Relaxed point defects in Ba4Hf3O10 (I4/mmm)

Each is one defect in a periodic cell, named by the atoms that it adds and removes. Nearby atoms may have rearranged, and its site needn't be the most stable one. Unless it was free, the lattice is the bulk crystal's, which may come from another functional.

Hf in place of one O atom (Ba20Hf16O49, charge +2, atomic moments summing to 1.2 μB), loosely relaxed in r2SCAN:
85
Lattice="8.3505 4.1752 0 4.1752 -8.3505 0 2.0876 2.0876 -15.0816" pbc="T T T"
Hf 10.442 -2.087 -15.073
O 12.535 -2.08 -15.057
O 6.269 -0.005 -15.056
O 10.44 4.183 -15.068
Ba 4.182 -0.011 -13.052
Ba 12.54 0.024 -13.078
Ba 8.334 4.149 -13.077
O 6.334 -6.236 -13.021
Ba 8.362 -4.172 -13.039
O 6.338 -2.123 -13.02
O 10.381 -2.102 -12.987
Ba 8.363 0.01 -13.043
O 6.198 2.115 -13.014
O 10.444 2.083 -13.036
O 12.531 -2.093 -11.166
Hf 6.209 -6.263 -11.012
O 4.195 -2.042 -10.994
O 6.278 0.001 -10.999
O 8.34 2.049 -11.001
Hf 10.443 2.084 -10.982
O 6.276 -4.177 -10.897
O 10.427 -4.177 -10.885
Hf 6.325 -2.056 -10.938
Hf 10.509 -2.088 -10.942
O 10.466 -0.008 -10.933
Hf 6.21 2.063 -10.935
O 10.416 4.185 -10.933
O 8.41 -2.078 -10.788
O 4.126 2.076 -10.82
Ba 4.203 -3.831 -9.107
Ba 8.362 3.835 -9.111
Ba 8.331 0.027 -8.96
Ba 8.32 -4.189 -8.943
O 6.251 -2.009 -8.868
Ba 4.185 -0.005 -8.94
O 6.279 2.011 -8.862
O 10.42 2.065 -8.894
O 10.944 -2.079 -8.73
Hf 12.711 -2.083 -7.569
O 4.132 -4.571 -6.333
O 8.298 -0.05 -6.256
O 8.296 4.575 -6.335
O 8.398 -4.172 -6.195
Ba 6.294 -2.101 -6.158
O 4.279 0.045 -6.225
Ba 10.444 2.121 -6.162
Ba 6.253 2.073 -6.146
Ba 10.147 -2.079 -6.011
Ba 6.621 -6.263 -5.906
O 4.193 -2.136 -4.32
O 8.34 2.134 -4.325
Hf 4.176 -4.224 -4.158
O 6.272 -4.167 -4.161
O 10.454 -4.141 -4.153
Hf 4.225 -0.063 -4.161
O 2.1 -0.043 -4.206
Hf 8.334 0.048 -4.181
O 10.441 0.018 -4.209
Hf 8.351 4.228 -4.163
Hf 8.372 -4.155 -4.105
O 8.326 -2.069 -4.089
O 6.278 -0.005 -4.114
O 4.24 2.079 -4.078
O 4.209 -6.262 -4.013
O 8.375 -4.172 -2.054
O 4.167 -4.12 -2.113
Ba 2.097 -2.09 -2.075
Ba 6.279 -2.094 -2.058
O 4.17 -0.079 -2.09
O 8.378 0.079 -2.099
Ba 6.26 2.092 -2.056
O 8.354 4.121 -2.113
Ba 6.284 -6.273 -2.024
Ba 10.435 -2.069 -2.038
O 4.177 -6.264 -0.055
O 2.1 -4.172 -0.005
Hf 4.191 -4.171 -0.015
O 6.272 -4.183 -0.039
O 8.357 -2.083 -0.018
Hf 0.011 -0.003 -0.034
O 2.089 0.004 -0.044
Hf 4.173 -0.013 -0.012
O 6.265 -0.006 -0.014
Hf 8.356 0.011 -0.027
O 4.192 2.083 -0.021

Hf in place of one O atom (Ba20Hf16O49, charge +4), loosely relaxed in r2SCAN:
85
Lattice="8.3505 4.1752 0 4.1752 -8.3505 0 2.0876 2.0876 -15.0816" pbc="T T T"
Hf 6.298 -2.085 -15.079
O 8.384 -2.101 -15.07
Hf 10.465 -2.088 -15.069
O 6.274 -0.012 -15.065
O 4.164 2.095 -15.072
O 10.452 4.192 -15.056
Ba 4.202 -0.018 -13.06
Ba 8.384 0.015 -13.056
Ba 12.55 0.057 -13.096
Ba 8.34 4.117 -13.098
O 6.186 -6.227 -12.975
Ba 8.395 -4.172 -13.044
O 6.353 -2.132 -13.028
O 6.212 2.104 -13.02
O 10.46 2.089 -13.049
O 10.574 -2.102 -12.944
Hf 6.244 -6.257 -10.995
O 4.228 -2.008 -11.034
Hf 6.367 -2.045 -10.968
O 6.302 -0.002 -11.001
Hf 6.232 2.047 -10.957
O 8.373 2.003 -11.034
Hf 10.479 2.081 -11.018
O 6.303 -4.177 -10.877
O 10.491 -4.181 -10.89
Hf 10.531 -2.088 -10.914
O 10.551 -0.01 -10.931
O 10.42 4.192 -10.933
O 8.454 -2.08 -10.835
O 4.133 2.086 -10.808
O 12.585 -2.088 -10.497
Ba 4.249 -3.725 -9.159
Ba 8.4 3.718 -9.165
Ba 4.237 0.001 -8.967
Ba 8.386 -0.016 -8.956
Ba 8.42 -4.148 -8.933
O 6.277 -2.009 -8.889
O 6.328 2.006 -8.88
O 10.47 2.082 -8.909
O 10.629 -2.106 -8.649
Hf 12.446 -2.089 -7.74
O 4.139 -4.718 -6.562
O 12.496 -3.633 -6.552
O 8.351 -4.171 -6.182
O 8.266 -0.068 -6.238
O 4.243 0.064 -6.244
Ba 6.292 -2.069 -6.13
Ba 6.205 2.072 -6.144
Ba 10.44 2.087 -6.141
Ba 6.535 -6.257 -5.926
Ba 10.091 -2.08 -5.909
O 4.175 -2.151 -4.367
O 8.327 2.157 -4.375
O 2.066 -0.034 -4.258
O 6.24 -4.187 -4.194
O 10.444 -4.155 -4.175
Hf 4.198 -0.055 -4.177
O 10.443 0.036 -4.234
Hf 8.309 0.069 -4.17
O 4.176 -6.261 -4.084
Hf 4.172 -4.22 -4.09
Hf 8.34 -4.18 -4.096
O 8.288 -2.067 -4.056
O 6.254 0.007 -4.119
O 4.202 2.07 -4.075
Hf 8.339 4.225 -4.096
O 4.183 -4.123 -2.118
O 4.127 -0.086 -2.098
O 8.389 0.103 -2.101
Ba 6.234 2.083 -2.051
O 8.371 4.125 -2.116
Ba 6.304 -6.28 -2.007
O 8.351 -4.181 -2.044
Ba 2.094 -2.084 -2.047
Ba 6.289 -2.075 -2.046
Ba 10.411 -2.076 -2.021
O 4.188 -6.266 -0.051
O 2.115 -4.18 -0.005
O 10.457 -4.163 -0.031
O 8.365 -2.079 -0.016
Hf 4.172 -0.02 -0.017
O 6.267 0.004 -0.015
Hf 8.362 0.02 -0.036
O 4.195 2.081 -0.011
Hf 8.352 4.175 -0.016

Hf in place of one O atom (Ba20Hf16O49, charge +6), loosely relaxed in r2SCAN:
85
Lattice="8.3505 4.1752 0 4.1752 -8.3505 0 2.0876 2.0876 -15.0816" pbc="T T T"
O 8.364 -2.096 -15.072
O 6.252 -0.008 -15.077
O 4.137 2.094 -15.075
O 10.43 4.188 -15.08
Ba 8.349 -4.18 -13.156
Ba 12.521 0.069 -13.166
Ba 8.329 4.11 -13.168
Ba 4.179 -0.026 -13.143
Ba 8.328 0.032 -13.146
O 10.426 2.089 -13.059
O 6.126 -6.231 -12.96
O 6.321 -2.133 -13.038
O 6.184 2.116 -13.033
O 10.564 -2.104 -12.946
Hf 6.374 -6.257 -10.996
Hf 10.307 -2.092 -10.987
O 4.165 -1.959 -11.03
Hf 6.239 -2.048 -11.005
O 6.255 -0.003 -11.014
Hf 6.266 2.047 -11.006
O 8.339 1.961 -11.027
Hf 10.427 2.091 -11.046
O 6.12 -4.213 -10.876
O 10.553 -4.14 -10.879
O 10.599 -0.05 -10.928
O 10.246 4.233 -10.936
O 8.382 -2.12 -10.823
O 4.121 2.118 -10.829
Ba 4.155 -3.652 -9.075
Ba 8.34 3.651 -9.08
Ba 4.227 0.001 -8.95
Ba 8.275 0.001 -8.953
O 5.712 -6.258 -8.87
Ba 8.345 -4.18 -8.927
O 10.984 -2.095 -8.872
O 6.24 -2.001 -8.909
O 6.26 1.998 -8.907
O 10.43 2.098 -8.935
Hf 12.521 -2.089 -7.64
O 4.165 -4.671 -6.504
O 12.527 -3.681 -6.498
O 8.28 -0.07 -6.271
O 4.221 0.069 -6.269
O 8.344 -4.172 -6.244
Ba 6.281 -2.069 -6.127
Ba 6.214 2.073 -6.128
Ba 10.429 2.087 -6.127
Ba 6.609 -6.273 -5.922
Ba 10.084 -2.075 -5.931
O 4.175 -2.148 -4.374
O 8.33 2.152 -4.375
O 2.069 -0.02 -4.265
O 10.438 0.021 -4.262
O 6.25 -4.198 -4.228
O 10.438 -4.146 -4.221
Hf 4.194 -0.068 -4.183
O 6.252 0 -4.158
Hf 8.31 0.071 -4.185
O 4.17 -6.261 -4.115
Hf 4.172 -4.225 -4.126
Hf 8.343 -4.173 -4.118
O 8.303 -2.071 -4.117
O 4.207 2.074 -4.113
Hf 8.338 4.229 -4.125
O 8.343 -4.173 -2.077
O 4.181 -4.134 -2.138
Ba 2.078 -2.091 -2.081
Ba 6.276 -2.081 -2.08
Ba 10.412 -2.066 -2.053
O 4.119 -0.08 -2.116
O 8.366 0.084 -2.122
Ba 6.227 2.083 -2.083
O 8.348 4.135 -2.13
Ba 6.28 -6.281 -2.049
O 4.176 -6.267 -0.053
Hf 4.146 -0.012 -0.057
Hf 8.34 0.014 -0.069
O 8.335 -6.265 -0.031
O 2.093 -4.177 -0.02
Hf 4.189 -4.174 -0.044
Hf 8.358 -4.172 -0.041
O 10.43 -4.167 -0.041
Hf 12.496 -4.18 -0.047
O 8.339 -2.081 -0.029
O 6.242 0.001 -0.03

Hf in place of one O atom (Ba20Hf16O49, charge -2, atomic moments summing to 1.1 μB), loosely relaxed in r2SCAN:
85
Lattice="8.3505 4.1752 0 4.1752 -8.3505 0 2.0876 2.0876 -15.0816" pbc="T T T"
O 6.277 -4.168 -15.079
O 10.441 -4.17 -15.078
Hf 10.466 -2.083 -15.071
O 8.368 -2.087 -15.026
O 4.173 2.089 -15.031
O 6.076 -6.262 -13.07
O 6.237 -2.009 -13.058
O 10.434 2.007 -13.06
Ba 8.386 -4.136 -13.017
O 10.589 -2.1 -12.985
Ba 4.195 -0.03 -13.043
Ba 8.371 -0.009 -13.014
Ba 12.538 0.023 -13.016
O 6.295 2.085 -13.031
Ba 8.358 4.157 -13.011
O 6.331 -4.127 -11.159
O 10.501 4.126 -11.191
O 4.195 2.076 -11.054
Hf 6.323 -6.255 -11.017
O 4.184 -2.102 -10.991
O 8.377 -2.054 -11.041
O 6.281 0 -11.006
O 10.472 -0.013 -10.971
O 8.349 2.06 -10.996
Hf 10.43 2.107 -10.97
O 10.444 -4.184 -10.941
Hf 6.272 -2.093 -10.948
Hf 6.247 2.058 -10.936
Hf 10.466 -2.086 -10.838
O 12.586 -2.122 -10.576
Ba 8.322 -0.022 -8.977
Ba 8.322 -4.125 -8.928
Ba 4.047 -3.907 -8.861
O 6.33 -2.079 -8.895
Ba 4.081 0.001 -8.91
O 6.235 1.981 -8.873
O 10.376 2.069 -8.908
O 10.213 -2.026 -8.838
Ba 8.166 3.848 -8.815
Hf 5.495 -6.354 -8.508
O 8.498 -4.144 -6.184
O 4.007 -3.836 -6.17
Ba 6.27 -2.115 -6.163
Ba 10.54 -2.083 -6.208
O 4.271 -0.097 -6.175
O 8.337 0.032 -6.247
Ba 10.394 2.202 -6.174
Ba 6.207 2.043 -6.131
O 8.041 3.946 -6.141
Ba 6.478 -6.251 -5.935
O 4.184 -6.248 -4.23
Hf 4.165 -4.142 -4.192
O 6.266 -4.118 -4.172
O 2.08 -0.028 -4.174
Hf 8.369 0.005 -4.194
Hf 8.324 4.171 -4.17
Hf 8.391 -4.13 -4.149
O 8.355 -2.073 -4.134
Hf 4.204 -0.035 -4.136
O 6.275 -0.017 -4.102
O 10.434 -0.002 -4.085
O 4.222 2.093 -4.077
O 8.349 2.074 -4.063
O 10.433 -4.141 -3.965
O 4.185 -2.068 -3.987
Ba 6.274 -6.249 -2.06
O 4.209 -4.216 -2.076
O 8.27 -4.164 -2.051
Ba 2.082 -2.088 -2.075
Ba 6.283 -2.095 -2.065
Ba 10.45 -2.064 -2.073
O 4.138 0.048 -2.051
O 8.346 -0.029 -2.078
Ba 6.267 2.083 -2.066
O 8.411 4.208 -2.072
O 10.441 -4.18 -0.111
O 4.189 -2.08 -0.06
Hf 4.176 -8.345 -0.02
O 2.095 -4.175 -0.027
Hf 4.19 -4.17 -0.014
O 8.363 -2.097 -0.016
Hf 4.178 0 0.001
O 6.265 0.01 -0.021
Hf 8.353 -0.006 -0.027
O 8.361 2.083 -0.02

Hf in place of one O atom (Ba20Hf16O49, charge -4), loosely relaxed in r2SCAN:
85
Lattice="8.3505 4.1752 0 4.1752 -8.3505 0 2.0876 2.0876 -15.0816" pbc="T T T"
Hf 6.279 -2.086 -15.08
Hf 10.466 -2.086 -15.069
Hf 2.096 2.091 -15.079
O 4.186 2.086 -15.052
Hf 6.279 2.091 -15.078
O 8.368 -2.089 -15.04
O 6.132 -6.262 -13.079
O 6.235 -1.995 -13.065
O 10.443 1.987 -13.067
Ba 8.403 -4.148 -13
O 10.557 -2.1 -13.006
Ba 4.214 -0.019 -13.024
Ba 8.384 -0.007 -12.998
Ba 12.561 -0.007 -12.955
O 6.317 2.101 -13.039
Ba 8.379 4.185 -12.965
O 6.417 -4.106 -11.213
O 10.57 4.109 -11.234
O 8.394 -2.041 -11.078
O 4.246 2.076 -11.064
Hf 6.358 -6.261 -10.978
O 4.209 -2.125 -10.99
O 6.314 0.004 -11.05
O 10.467 -0.01 -10.978
O 8.37 2.076 -11.008
Hf 10.446 2.114 -10.953
O 10.468 -4.179 -10.944
Hf 6.293 -2.102 -10.937
Hf 6.273 2.064 -10.915
Hf 10.475 -2.081 -10.833
O 12.577 -2.089 -10.774
Ba 8.341 0 -8.97
Ba 8.302 -4.147 -8.918
O 6.394 -2.024 -8.907
Ba 4.1 -0.048 -8.938
O 6.235 1.915 -8.868
O 10.365 2.133 -8.92
O 10.188 -2.008 -8.843
Ba 3.947 -3.923 -8.717
Ba 8.122 3.928 -8.717
Hf 5.361 -6.264 -8.628
O 8.498 -4.15 -6.184
Ba 6.249 -2.179 -6.237
Ba 10.543 -2.087 -6.231
O 4.258 -0.11 -6.178
O 8.332 0.037 -6.235
Ba 6.193 2.038 -6.16
Ba 10.378 2.216 -6.214
O 3.984 -3.836 -6.106
O 8.077 3.928 -6.098
Ba 6.367 -6.248 -6.046
O 4.161 -6.256 -4.189
Hf 8.368 -4.152 -4.164
Hf 4.151 -4.142 -4.159
Hf 4.184 -0.027 -4.155
Hf 8.353 -0.006 -4.195
O 6.254 -4.124 -4.146
O 8.331 -2.084 -4.119
O 2.071 -0.043 -4.136
O 6.263 -0.003 -4.096
O 10.418 -0.019 -4.05
O 4.2 2.087 -4.09
Hf 8.319 4.163 -4.143
O 10.421 -4.155 -3.957
O 8.342 2.063 -4.028
O 4.173 -2.065 -3.949
Ba 6.273 -6.253 -2.071
O 4.201 -4.217 -2.056
O 8.274 -4.177 -2.053
Ba 2.078 -2.087 -2.067
Ba 6.28 -2.091 -2.074
Ba 10.438 -2.075 -2.067
O 8.336 -0.042 -2.071
O 4.151 0.065 -2.052
Ba 6.261 2.075 -2.063
O 8.4 4.205 -2.055
O 10.444 -4.182 -0.096
O 4.198 -2.076 -0.067
O 4.194 -6.255 0.001
O 2.099 -4.172 -0.035
O 8.372 -2.102 -0.03
O 6.274 0.006 -0.029
Hf 8.36 -0.009 -0.015
O 4.188 2.093 -0.007
O 8.366 2.078 -0.022

Hf in place of one O atom (Ba20Hf16O49, charge +3, atomic moments summing to 0.6 μB), loosely relaxed in r2SCAN:
85
Lattice="8.3505 4.1752 0 4.1752 -8.3505 0 2.0876 2.0876 -15.0816" pbc="T T T"
O 8.384 -2.1 -15.06
Hf 10.467 -2.089 -15.069
O 6.275 -0.008 -15.072
O 4.165 2.096 -15.069
O 10.45 4.188 -15.057
Ba 4.189 -0.008 -13.057
Ba 8.386 0.012 -13.054
Ba 12.556 0.054 -13.089
Ba 8.349 4.121 -13.085
O 6.168 -6.231 -12.964
Ba 8.38 -4.176 -13.032
O 6.343 -2.115 -13.036
O 6.213 2.107 -13.022
O 10.461 2.078 -13.05
O 10.599 -2.103 -12.934
O 4.22 -1.997 -11.028
Hf 6.353 -2.047 -10.967
O 6.3 0 -11.02
Hf 6.232 2.047 -10.952
O 8.367 2.001 -11.031
Hf 10.464 2.088 -11.01
O 10.403 4.186 -10.956
Hf 6.241 -6.255 -10.947
O 6.283 -4.165 -10.917
O 10.488 -4.182 -10.894
O 8.453 -2.078 -10.855
Hf 10.532 -2.089 -10.883
O 10.542 -0.011 -10.935
O 4.133 2.085 -10.827
O 12.594 -2.082 -10.419
Ba 4.226 -3.702 -9.123
Ba 8.358 3.71 -9.115
Ba 4.217 0.012 -8.96
Ba 8.37 -0.034 -8.957
Ba 8.389 -4.145 -8.938
O 6.292 -2.005 -8.891
O 6.289 1.984 -8.874
O 10.436 2.079 -8.903
O 10.629 -2.085 -8.662
Hf 12.551 -2.081 -7.805
O 4.123 -4.728 -6.458
O 12.469 -3.611 -6.459
O 8.373 -4.178 -6.189
O 8.277 -0.052 -6.249
O 4.265 0.046 -6.246
Ba 6.312 -2.076 -6.146
Ba 6.213 2.064 -6.141
Ba 10.438 2.103 -6.143
Ba 6.544 -6.266 -5.98
Ba 10.14 -2.086 -5.956
O 4.184 -2.148 -4.368
O 8.329 2.151 -4.369
O 6.25 -4.178 -4.198
O 10.445 -4.161 -4.158
Hf 4.201 -0.053 -4.184
O 2.077 -0.042 -4.248
O 10.439 0.036 -4.222
Hf 8.317 0.056 -4.184
Hf 4.175 -4.231 -4.139
Hf 8.344 -4.178 -4.111
O 8.301 -2.069 -4.071
O 6.259 0.004 -4.113
O 4.2 2.071 -4.091
Hf 8.344 4.234 -4.132
O 4.177 -6.263 -4.021
O 4.192 -4.116 -2.128
Ba 2.096 -2.089 -2.069
Ba 6.286 -2.087 -2.059
O 4.133 -0.082 -2.099
O 8.381 0.097 -2.104
Ba 6.245 2.088 -2.063
O 8.377 4.116 -2.119
Ba 6.294 -6.276 -2.027
O 8.349 -4.183 -2.047
Ba 10.423 -2.074 -2.033
O 4.188 -6.265 -0.053
O 2.113 -4.18 -0.012
Hf 4.207 -4.17 -0.014
O 10.457 -4.166 -0.04
O 8.363 -2.083 -0.018
Hf 4.173 -0.016 -0.018
O 6.267 0.003 -0.015
Hf 8.362 0.015 -0.038
O 4.196 2.083 -0.012
Hf 8.352 4.174 -0.014

Hf in place of one O atom (Ba20Hf16O49, charge +1, atomic moments summing to 0.5 μB), loosely relaxed in r2SCAN:
85
Lattice="8.3505 4.1752 0 4.1752 -8.3505 0 2.0876 2.0876 -15.0816" pbc="T T T"
O 8.384 -2.099 -15.055
Hf 10.468 -2.09 -15.065
O 6.274 -0.004 -15.08
O 4.163 2.094 -15.063
O 10.448 4.182 -15.057
O 6.327 -2.103 -13.052
Ba 12.563 0.048 -13.071
O 10.456 2.059 -13.053
Ba 8.354 4.123 -13.073
O 6.144 -6.243 -12.958
Ba 8.371 -4.179 -13.019
Ba 4.176 -0.002 -13.04
Ba 8.384 0.002 -13.046
O 6.206 2.099 -13.023
O 10.627 -2.103 -12.94
O 6.282 -4.162 -10.962
Hf 6.349 -2.055 -10.971
O 4.211 -1.986 -11.024
O 6.295 -0.002 -11.04
O 8.351 2.006 -11.035
Hf 10.451 2.084 -10.993
O 10.381 4.174 -10.983
Hf 6.24 -6.26 -10.896
O 10.479 -4.195 -10.925
O 8.449 -2.087 -10.928
O 10.52 -0.023 -10.934
Hf 6.224 2.041 -10.937
Hf 10.528 -2.097 -10.849
O 4.127 2.085 -10.847
O 12.592 -2.091 -10.354
Ba 4.25 -3.668 -9.073
Ba 8.327 3.733 -9.073
Ba 8.381 -0.045 -8.958
Ba 8.374 -4.143 -8.932
O 6.405 -1.994 -8.917
Ba 4.203 -0.031 -8.899
O 6.258 1.97 -8.866
O 10.359 2.073 -8.922
O 10.544 -2.174 -8.703
Hf 12.626 -2.024 -7.888
O 12.445 -3.608 -6.385
O 4.154 -4.768 -6.344
O 8.273 -0.029 -6.259
O 8.397 -4.187 -6.19
Ba 6.273 -2.094 -6.211
O 4.293 0.112 -6.215
Ba 10.494 2.132 -6.22
Ba 6.236 2.058 -6.139
Ba 6.534 -6.256 -6.032
Ba 10.164 -2.09 -6.007
O 4.192 -2.134 -4.315
O 8.322 2.145 -4.315
Hf 4.18 -4.24 -4.19
O 6.26 -4.163 -4.177
O 2.089 -0.039 -4.232
Hf 4.203 -0.038 -4.18
O 10.441 0.034 -4.221
Hf 8.327 0.052 -4.203
Hf 8.353 4.243 -4.198
Hf 8.346 -4.168 -4.122
O 10.446 -4.161 -4.141
O 8.334 -2.067 -4.06
O 6.266 0.011 -4.095
O 4.19 2.085 -4.073
O 4.179 -6.265 -3.955
O 4.195 -4.116 -2.124
Ba 2.092 -2.084 -2.11
Ba 6.278 -2.092 -2.085
Ba 10.439 -2.076 -2.051
O 4.133 -0.062 -2.086
O 8.381 0.087 -2.104
Ba 6.262 2.102 -2.078
O 8.381 4.116 -2.115
Ba 6.282 -6.272 -2.047
O 8.35 -4.18 -2.043
O 10.457 -4.165 -0.05
O 4.187 -6.265 -0.045
O 2.108 -4.181 -0.014
Hf 4.202 -4.166 -0.03
O 8.361 -2.086 -0.019
Hf 4.173 -0.012 -0.014
O 6.266 0.003 -0.015
Hf 8.362 0.009 -0.041
O 4.194 2.084 -0.005
Hf 8.351 4.172 -0.022

Hf in place of one O atom (Ba20Hf16O49, charge +5, atomic moments summing to 0.4 μB), loosely relaxed in r2SCAN:
85
Lattice="8.3505 4.1752 0 4.1752 -8.3505 0 2.0876 2.0876 -15.0816" pbc="T T T"
Ba 8.346 -4.181 -13.118
Ba 4.172 -0.019 -13.12
Ba 8.338 0.023 -13.122
Ba 12.526 0.045 -13.137
O 10.427 2.089 -13.063
Ba 8.323 4.134 -13.139
O 6.193 -6.231 -12.987
O 6.334 -2.129 -13.042
O 10.493 -2.101 -12.975
O 6.173 2.111 -13.038
Hf 6.273 -6.259 -11
Hf 10.407 -2.089 -10.991
O 4.179 -1.996 -11.046
Hf 6.286 -2.049 -10.994
O 6.255 -0.002 -11.015
Hf 6.22 2.046 -10.996
O 8.328 1.996 -11.044
Hf 10.429 2.09 -11.044
O 6.201 -4.187 -10.885
O 10.478 -4.163 -10.888
O 10.533 -0.029 -10.933
O 10.321 4.208 -10.942
O 8.418 -2.102 -10.81
O 4.087 2.102 -10.815
Ba 4.169 -3.706 -9.141
Ba 8.331 3.708 -9.144
Ba 8.339 -4.178 -8.962
Ba 4.2 -0.002 -8.973
Ba 8.304 0.006 -8.973
O 6.226 -2.004 -8.908
O 6.28 2.003 -8.905
O 10.43 2.095 -8.933
O 5.785 -6.257 -8.777
O 10.901 -2.095 -8.774
Hf 12.519 -2.087 -7.638
O 4.162 -4.671 -6.497
O 12.526 -3.678 -6.496
O 8.279 -0.071 -6.268
O 4.221 0.07 -6.267
O 8.344 -4.173 -6.233
Ba 6.283 -2.065 -6.146
Ba 6.219 2.067 -6.142
Ba 10.428 2.09 -6.142
Ba 6.607 -6.267 -5.933
Ba 10.079 -2.08 -5.933
O 4.176 -2.149 -4.379
O 8.33 2.151 -4.38
O 2.069 -0.021 -4.262
O 10.436 0.025 -4.26
O 6.247 -4.197 -4.219
O 10.438 -4.15 -4.218
Hf 4.196 -0.066 -4.184
O 6.252 -0.001 -4.154
Hf 8.308 0.068 -4.187
O 4.166 -6.262 -4.1
Hf 4.17 -4.226 -4.128
Hf 8.342 -4.173 -4.119
O 8.297 -2.07 -4.105
O 4.209 2.073 -4.104
Hf 8.338 4.228 -4.126
O 8.35 -4.174 -2.079
O 4.171 -4.128 -2.139
Ba 2.08 -2.088 -2.076
Ba 6.273 -2.083 -2.073
O 4.126 -0.085 -2.118
O 8.368 0.089 -2.122
Ba 6.228 2.082 -2.077
O 8.344 4.129 -2.133
Ba 6.28 -6.279 -2.044
Ba 10.409 -2.068 -2.048
O 4.171 -6.266 -0.066
Hf 8.34 0.015 -0.06
O 2.092 -4.173 -0.027
Hf 4.185 -4.173 -0.034
O 6.27 -4.185 -0.023
Hf 8.35 -4.172 -0.034
O 10.431 -4.167 -0.032
Hf 12.505 -4.18 -0.041
O 4.164 -2.097 0.001
O 8.34 -2.081 -0.039
O 2.057 0.007 -0.023
Hf 4.15 -0.014 -0.048
O 6.244 -0.004 -0.036
O 4.166 2.084 -0.04
O 8.34 2.1 -0.002

Hf in place of one O atom (Ba20Hf16O49, charge -1, atomic moments summing to 3.3 μB), loosely relaxed in r2SCAN:
85
Lattice="8.3505 4.1752 0 4.1752 -8.3505 0 2.0876 2.0876 -15.0816" pbc="T T T"
O 6.272 -4.171 -15.073
O 8.358 2.086 -15.076
O 6.225 -6.247 -13.054
O 10.425 -2.115 -13.05
Ba 8.371 -4.167 -13.043
O 6.279 -2.055 -13.033
Ba 4.191 -0.013 -13.038
Ba 8.374 0.006 -13.04
Ba 12.547 0.005 -13.006
O 6.248 2.087 -13.018
O 10.449 2.058 -13.036
Ba 8.365 4.17 -13.007
O 12.524 -2.09 -11.101
O 10.509 4.162 -11.07
Hf 6.302 -6.258 -10.996
O 6.356 -4.142 -11.026
Hf 6.315 -2.074 -10.963
O 8.384 -2.06 -11.004
Hf 10.464 -2.089 -10.981
O 4.211 -2.041 -10.975
O 6.288 0.001 -11.005
O 10.461 0.001 -10.99
O 8.358 2.034 -10.981
Hf 10.458 2.093 -10.965
O 10.443 -4.201 -10.942
O 4.179 2.081 -10.944
Hf 6.256 2.066 -10.94
Ba 8.383 -4.143 -8.973
Ba 8.407 -0.081 -8.978
Ba 4.165 0.056 -8.955
O 10.482 -2.094 -8.898
Hf 12.715 -2.076 -8.894
O 6.46 -2.002 -8.869
O 6.145 1.946 -8.854
O 10.416 2.088 -8.889
Ba 4.274 -3.458 -8.673
Ba 8.283 3.511 -8.682
O 8.417 -4.163 -6.234
O 4.2 -0.062 -6.208
O 8.375 0.028 -6.229
Ba 6.261 -6.253 -6.065
O 4.138 -3.849 -6.103
Ba 6.314 -2.056 -6.081
Ba 10.523 -2.095 -6.149
Ba 6.223 2.036 -6.082
O 8.224 3.884 -6.105
Ba 10.442 2.111 -6.041
O 4.187 -6.26 -4.217
Hf 8.372 -4.166 -4.177
Hf 8.374 -0.004 -4.161
O 6.277 -4.161 -4.138
O 10.437 -4.157 -4.058
Hf 4.188 -4.15 -4.138
O 8.336 -2.088 -4.128
O 2.09 -0.008 -4.137
Hf 4.182 -0.004 -4.146
O 6.275 -0.007 -4.142
O 10.444 -0.008 -4.101
O 4.219 2.09 -4.125
Hf 8.339 4.155 -4.136
O 4.181 -2.057 -3.982
O 8.366 2.057 -4.009
Ba 6.279 -6.257 -2.064
O 4.183 -4.21 -2.053
O 8.329 -4.178 -2.079
Ba 6.282 -2.087 -2.051
Ba 10.443 -2.085 -2.057
O 8.347 -0.048 -2.062
O 4.179 0.056 -2.057
O 8.37 4.208 -2.054
Ba 2.095 -2.087 -2.038
Ba 6.266 2.082 -2.049
O 2.097 -4.165 -0.004
Hf 4.19 -4.176 -0.007
O 6.269 -4.178 -0.013
Hf 8.365 -4.177 -0.022
O 10.442 -4.179 -0.035
O 4.19 -2.082 -0.031
O 8.369 -2.094 -0.001
Hf 0.006 0.004 -0.01
O 2.096 -0.001 0
Hf 4.184 0.004 -0.004
Hf 8.361 -0.004 -0.012
O 4.182 2.088 -0.002
O 8.358 2.085 -0.013
